Relaxed point defects in HfC4Al4 (P-3m1)

Each is one defect in a periodic cell, named by the atoms that it adds and removes. Nearby atoms may have rearranged, and its site needn't be the most stable one. Unless it was free, the lattice is the bulk crystal's, which may come from another functional.

Hf in place of one C atom (Al36C35Hf10, charge +6), loosely relaxed in r2SCAN:
81
Lattice="9.9947 0 0 4.9973 8.6556 0 0 0 10.9368" pbc="T T T"
Hf 3.371 0.02 0.011
Hf 6.716 5.801 0.038
C 1.706 0.995 1.273
C 6.716 3.842 1.318
C 3.369 3.864 1.258
C 10.052 3.86 1.27
C 5.025 6.769 1.338
C 5.036 0.977 1.35
C 8.424 1.01 1.417
C 8.364 6.749 1.367
C 11.701 6.758 1.354
Al 10.156 2.013 2.136
Al 6.705 1.942 2.214
Al 3.309 1.999 2.197
Al 11.716 4.774 2.202
Al 10.03 7.697 2.249
Al 13.364 7.715 2.233
Al 5.047 4.83 2.269
Al 8.379 4.802 2.275
Al 6.69 7.73 2.281
C 3.259 2.006 4.136
C 11.703 4.721 4.138
Al 4.839 1.042 4.242
C 6.671 1.806 4.2
C 8.366 4.747 4.215
C 5.046 4.821 4.198
C 6.657 7.744 4.219
C 10.08 7.743 4.223
C 13.26 7.767 4.23
Al 11.663 6.573 4.318
Hf 8.67 1.18 4.415
Al 3.393 3.884 4.54
Al 8.363 6.74 4.546
Al 1.72 0.997 4.594
Al 6.675 3.814 4.588
Al 10.065 3.886 4.592
Al 5.017 6.737 4.563
Al 6.612 0.029 5.43
Al 3.423 1.955 6.354
Al 5.035 4.827 6.373
Al 8.354 4.81 6.36
Al 11.738 4.859 6.365
Al 6.686 7.708 6.359
C 8.342 0.97 6.648
Al 9.871 7.619 6.584
Al 13.478 7.625 6.573
C 5.121 0.918 6.672
C 1.736 0.985 6.667
C 3.386 3.875 6.677
C 6.697 3.925 6.734
C 10.052 3.887 6.667
C 5.086 6.719 6.726
C 8.282 6.699 6.73
C 11.686 6.861 6.652
Al 6.684 2.078 6.765
Al 10.081 1.965 6.899
Al 1.793 0.924 8.632
Al 3.389 3.874 8.599
Al 10.028 3.965 8.63
Al 11.7 6.766 8.648
Al 8.337 0.934 8.685
Al 5.025 0.956 8.665
Al 6.7 3.965 8.67
Al 5.092 6.721 8.658
Al 8.315 6.724 8.672
C 10.042 1.944 9.366
C 3.397 1.933 9.53
C 6.717 1.943 9.496
C 11.703 4.859 9.527
C 13.374 7.719 9.542
C 5.047 4.841 9.595
C 8.375 4.846 9.596
C 6.715 7.71 9.593
C 10.045 7.712 9.564
Hf 1.731 2.925 10.813
Hf 6.678 0 10.927
Hf 5.035 2.929 10.901
Hf 8.364 2.934 10.892
Hf 3.396 5.785 10.897
Hf 10.04 5.793 10.923
Hf 5.061 8.655 10.9

Hf in place of one Al atom (Al35C36Hf10, charge +1), loosely relaxed in r2SCAN:
81
Lattice="9.9947 0 0 4.9973 8.6556 0 0 0 10.9368" pbc="T T T"
Hf 11.659 2.895 0.001
Hf 3.33 5.768 0.007
Hf 9.996 5.769 0.008
Hf 11.664 8.651 0.003
C 4.999 0.957 1.332
C 8.317 0.955 1.335
C 3.331 3.847 1.334
C 6.66 3.842 1.334
C 9.988 3.846 1.334
C 4.992 6.72 1.333
C 8.326 6.721 1.334
C 11.656 6.724 1.346
C 1.664 0.959 1.425
Al 6.663 1.928 2.295
Al 9.938 1.949 2.261
Al 3.389 1.954 2.259
Al 5.003 4.804 2.296
Al 8.325 4.805 2.298
Al 11.662 4.806 2.297
Al 6.661 7.632 2.26
Al 9.996 7.693 2.296
Al 13.325 7.693 2.295
C 6.662 1.925 4.219
C 3.452 1.989 4.185
C 9.872 1.986 4.186
C 5.001 4.802 4.218
C 8.323 4.802 4.22
C 11.657 4.8 4.222
C 6.661 7.551 4.186
C 9.991 7.687 4.221
C 13.321 7.686 4.22
Hf 1.669 0.961 4.463
Al 5.039 0.948 4.563
Al 8.29 0.947 4.561
Al 6.663 3.845 4.556
Al 3.345 3.885 4.563
Al 9.979 3.881 4.559
Al 4.969 6.7 4.56
Al 8.354 6.698 4.559
Al 11.659 6.727 4.558
Al 6.664 1.93 6.389
Al 3.388 1.954 6.416
Al 9.941 1.953 6.412
Al 5.005 4.804 6.391
Al 8.322 4.803 6.389
Al 11.659 4.81 6.39
Al 6.663 7.63 6.412
Al 9.997 7.688 6.391
Al 13.322 7.688 6.391
C 1.669 0.965 6.662
C 5.012 0.955 6.725
C 8.32 0.955 6.724
C 6.665 3.847 6.72
C 3.335 3.862 6.725
C 9.995 3.859 6.723
C 4.99 6.727 6.724
C 8.34 6.726 6.724
C 11.662 6.732 6.723
Al 1.668 0.961 8.648
Al 5.004 0.95 8.647
Al 8.323 0.952 8.647
Al 6.662 3.843 8.639
Al 3.328 3.855 8.649
Al 9.997 3.854 8.648
Al 4.989 6.724 8.647
Al 8.337 6.723 8.648
Al 11.66 6.728 8.648
C 3.331 1.922 9.579
C 6.668 1.923 9.591
C 10.007 1.919 9.58
C 4.999 4.809 9.59
C 8.332 4.808 9.59
C 11.663 4.81 9.596
C 6.666 7.705 9.58
C 9.997 7.695 9.598
C 13.332 7.696 9.597
Hf 5.005 2.887 10.926
Hf 8.319 2.889 10.924
Hf 6.663 5.76 10.926
Hf 8.342 8.645 10.936
Hf 14.985 8.648 10.93

Al in place of one Hf atom (Al77C76Hf18, charge -1), relaxed in r2SCAN:
171
Lattice="-3.3316 -5.7704 10.9368 -8.3289 -2.8852 -10.9368 1.6658 -14.426 0" pbc="T T T"
Al -6.663 -17.309 -10.935
C -6.665 -13.475 -9.592
C -8.33 -4.786 -9.592
Al -6.664 -15.433 -8.654
Al -6.702 -3.826 -8.654
Al -6.662 -9.62 -8.643
Al -8.33 -6.727 -8.645
C -6.663 -15.389 -6.721
C -8.328 -12.504 -6.719
C -4.997 -12.504 -6.719
C -6.662 -9.617 -6.718
C -8.33 -6.732 -6.721
C -4.998 -6.731 -6.719
C -6.665 -3.846 -6.72
Al -8.328 -16.35 -6.383
Al -4.998 -16.351 -6.382
Al -6.663 -13.469 -6.388
Al -8.329 -10.58 -6.383
Al -4.997 -10.58 -6.382
Al -6.665 -7.693 -6.381
Al -8.329 -4.809 -6.382
Al -5.001 -4.806 -6.387
Al -8.329 -18.273 -4.557
Al -6.663 -15.388 -4.558
Al -3.332 -15.388 -4.554
Al -8.327 -12.503 -4.554
Al -4.997 -12.504 -4.554
Al -6.663 -9.618 -4.553
Al -3.33 -9.618 -4.553
Al -5 -6.731 -4.554
Al -6.665 -3.848 -4.556
Al -3.334 -3.846 -4.554
Al -8.333 -6.734 -4.548
C -6.665 -19.236 -4.215
C -4.998 -16.35 -4.217
C -8.33 -16.349 -4.216
C -6.663 -13.465 -4.217
C -3.331 -13.465 -4.216
C -8.329 -10.58 -4.216
C -4.997 -10.58 -4.217
C -9.997 -7.695 -4.216
C -6.665 -7.694 -4.216
C -3.333 -7.694 -4.217
C -4.999 -4.809 -4.216
C -3.331 -1.923 -4.216
Al -6.673 -19.239 -2.291
Al -4.999 -16.351 -2.292
Al -8.329 -16.348 -2.292
Al -9.994 -13.451 -2.291
Al -6.661 -13.465 -2.292
Al -3.321 -13.468 -2.29
Al -8.335 -10.576 -2.291
Al -4.995 -10.579 -2.292
Al -1.655 -10.583 -2.29
Al -10.035 -7.717 -2.283
Al -6.672 -7.698 -2.29
Al -3.332 -7.692 -2.292
Al -4.999 -4.809 -2.292
Al -1.665 -4.796 -2.29
Al -3.325 -1.918 -2.291
C -8.329 -18.273 -1.346
C -4.999 -18.275 -1.344
C -9.995 -15.382 -1.345
C -6.661 -15.387 -1.345
C -3.328 -15.387 -1.347
C -8.328 -12.5 -1.347
C -4.992 -12.502 -1.345
C -1.655 -12.506 -1.341
C -10.013 -9.605 -1.344
C -6.665 -9.616 -1.347
C -3.327 -9.617 -1.345
C 0.003 -9.617 -1.347
C -8.337 -6.736 -1.341
C -4.999 -6.733 -1.346
C -1.665 -6.726 -1.346
C -3.329 -3.842 -1.347
C -1.643 -0.948 -1.343
Hf -8.352 -20.233 0.002
Hf -9.995 -17.32 0
Hf -6.671 -17.319 0.001
Hf -3.324 -17.309 -0.001
Hf -8.332 -14.417 -0.001
Hf -4.988 -14.428 0
Hf -1.622 -14.427 0.001
Hf 0.023 -11.578 0.001
Hf -10.016 -11.501 0.001
Hf -6.67 -11.536 0
Hf -3.324 -11.545 0.001
Hf -8.372 -8.657 0
Hf -5.007 -8.654 0.002
Hf -1.662 -8.664 0.002
Hf -6.67 -5.774 0.002
Hf -3.325 -5.762 0.001
Hf 0 -5.761 0.001
Hf -1.645 -2.847 0
C -8.352 -22.134 1.344
C -6.665 -19.239 1.348
C -8.331 -16.355 1.348
C -4.996 -16.349 1.347
C -1.66 -16.346 1.343
C -9.998 -13.464 1.347
C -6.667 -13.464 1.347
C -3.33 -13.466 1.348
C 0.019 -13.477 1.345
C -8.338 -10.576 1.344
C -5.002 -10.58 1.346
C -1.667 -10.581 1.348
C -6.666 -7.695 1.349
C -3.334 -7.694 1.346
C 0 -7.698 1.347
C -4.997 -4.807 1.346
C -1.666 -4.809 1.347
Al -6.67 -21.164 2.292
Al -8.328 -18.285 2.292
Al -4.996 -18.272 2.294
Al -6.663 -15.389 2.293
Al -3.323 -15.382 2.292
Al 0.038 -15.366 2.283
Al -8.34 -12.499 2.292
Al -4.999 -12.503 2.294
Al -1.659 -12.505 2.292
Al -6.672 -9.613 2.293
Al -3.333 -9.616 2.294
Al -0.001 -9.629 2.292
Al -4.996 -6.731 2.294
Al -1.666 -6.734 2.293
Al -3.323 -3.843 2.293
C -6.664 -21.159 4.217
C -4.996 -18.273 4.219
C -6.662 -15.388 4.219
C -3.33 -15.387 4.218
C 0.002 -15.387 4.217
C -4.997 -12.502 4.219
C -1.665 -12.502 4.217
C -6.664 -9.617 4.218
C -3.332 -9.617 4.219
C -4.997 -6.731 4.218
C -1.665 -6.733 4.218
C -3.33 -3.846 4.217
Al -1.662 -16.348 4.549
Al -6.661 -19.235 4.556
Al -3.33 -19.234 4.557
Al -4.995 -16.35 4.556
Al -6.664 -13.464 4.554
Al -3.331 -13.464 4.555
Al -4.997 -10.578 4.556
Al -1.667 -10.579 4.556
Al -6.663 -7.693 4.555
Al -3.331 -7.693 4.559
Al -1.666 -4.809 4.557
Al -4.993 -18.275 6.389
Al -1.665 -18.272 6.383
Al -3.329 -15.388 6.383
Al -4.998 -12.501 6.384
Al -1.666 -12.502 6.384
Al -3.332 -9.613 6.39
Al -4.996 -6.731 6.384
Al -1.666 -6.732 6.384
C -3.33 -19.235 6.721
C -4.996 -16.35 6.721
C -1.665 -16.35 6.721
C -3.332 -13.464 6.72
C -4.998 -10.578 6.721
C -1.666 -10.578 6.721
C -3.332 -7.692 6.722
Al -1.665 -16.355 8.646
Al -3.332 -13.46 8.645
Al -3.291 -19.257 8.655
Al -3.331 -7.645 8.655
C -1.665 -18.295 9.594
C -3.329 -9.604 9.595
